Relaxed crystal structures

CaBiS2I (C2/m), relaxed in rev-vdW-DF2:
{"group": "C2/m", "cell": {"a": 13.6, "b": 4.124, "c": 10.26, "beta": 93.2}, "sites": [["Ca", "2a", 0, 0, 0], ["Ca", "2c", 0, 0, 0.5], ["Bi", "4i", 0.2874, 0, 0.1819], ["S", "4i", 0.0866, 0, 0.7577], ["S", "4i", 0.3551, 0, 0.9484], ["I", "4i", 0.3561, 0, 0.5944]]}

LaBiOS2 (P21/m), relaxed in rev-vdW-DF2:
{"group": "P2_1/m", "cell": {"a": 4.046, "b": 4.04, "c": 14.011, "beta": 90.46}, "sites": [["La", "2e", 0.2522, 0.25, 0.0891], ["Bi", "2e", 0.2357, 0.25, 0.6306], ["S", "2e", 0.2393, 0.25, 0.3925], ["S", "2e", 0.2445, 0.25, 0.81], ["O", "2e", 0.7499, 0.25, 0]]}

BiCdO2I (I4mm), relaxed in rev-vdW-DF2:
{"group": "I4mm", "cell": {"a": 3.989, "c": 13.042}, "sites": [["Bi", "2a", 0, 0, 0.081], ["Cd", "2a", 0, 0, 0.4145], ["I", "2a", 0, 0, 0.7651], ["O", "4b", 0, 0.5, -0.0004]]}

BiCuOI2 (P4/nmm), relaxed in rev-vdW-DF2:
{"group": "P4/nmm", "origin": 2, "cell": {"a": 4.028, "c": 15.64}, "sites": [["Bi", "2c", 0.25, 0.25, 0.0784], ["I", "2c", 0.25, 0.25, 0.8036], ["I", "2c", 0.25, 0.25, 0.3889], ["O", "2a", 0.75, 0.25, 0], ["Cu", "2b", 0.75, 0.25, 0.5]]}

LiBiOI2 (P4/nmm), relaxed in rev-vdW-DF2:
{"group": "P4/nmm", "origin": 2, "cell": {"a": 4.107, "c": 15.609}, "sites": [["Bi", "2c", 0.25, 0.25, 0.0766], ["I", "2c", 0.25, 0.25, 0.8077], ["I", "2c", 0.25, 0.25, 0.39], ["O", "2a", 0.75, 0.25, 0], ["Li", "2b", 0.75, 0.25, 0.5]]}

LiBiOI2 (P4/nmm), relaxed in rev-vdW-DF2:
{"group": "P4/nmm", "origin": 2, "cell": {"a": 4.048, "c": 15.546}, "sites": [["Bi", "2c", 0.25, 0.25, 0.0785], ["I", "2c", 0.25, 0.25, 0.8044], ["I", "2c", 0.25, 0.25, 0.3955], ["O", "2a", 0.75, 0.25, 0], ["Li", "2c", 0.25, 0.25, 0.5791]]}

BiCdO2I (P4mm), relaxed in rev-vdW-DF2:
{"group": "P4mm", "cell": {"a": 4.056, "c": 7.039}, "sites": [["Bi", "1a", 0, 0, 0], ["Cd", "1b", 0.5, 0.5, 0.2953], ["O", "2c", 0.5, 0, 0.1496], ["I", "1b", 0.5, 0.5, 0.6898]]}

BiHgO2I (P4mm), relaxed in rev-vdW-DF2:
{"group": "P4mm", "cell": {"a": 4.055, "c": 7.202}, "sites": [["Bi", "1a", 0, 0, 0], ["Hg", "1b", 0.5, 0.5, 0.3128], ["O", "2c", 0.5, 0, 0.1424], ["I", "1b", 0.5, 0.5, 0.6897]]}

AcBiOS2 (C2/m), relaxed in rev-vdW-DF2:
{"group": "C2/m", "cell": {"a": 5.876, "b": 5.826, "c": 14.101, "beta": 90.53}, "sites": [["Ac", "4i", 0.2517, 0, 0.094], ["Bi", "4i", 0.2282, 0, 0.6273], ["S", "4i", 0.2315, 0, 0.3905], ["S", "4i", 0.2455, 0, 0.8049], ["O", "4g", 0, 0.2502, 0]]}

LiBiOBr2 (P4/nmm), relaxed in rev-vdW-DF2:
{"group": "P4/nmm", "origin": 2, "cell": {"a": 4.004, "c": 13.761}, "sites": [["Bi", "2c", 0.25, 0.25, 0.0898], ["Br", "2c", 0.25, 0.25, 0.7983], ["Br", "2c", 0.25, 0.25, 0.396], ["O", "2a", 0.75, 0.25, 0], ["Li", "2b", 0.75, 0.25, 0.5]]}
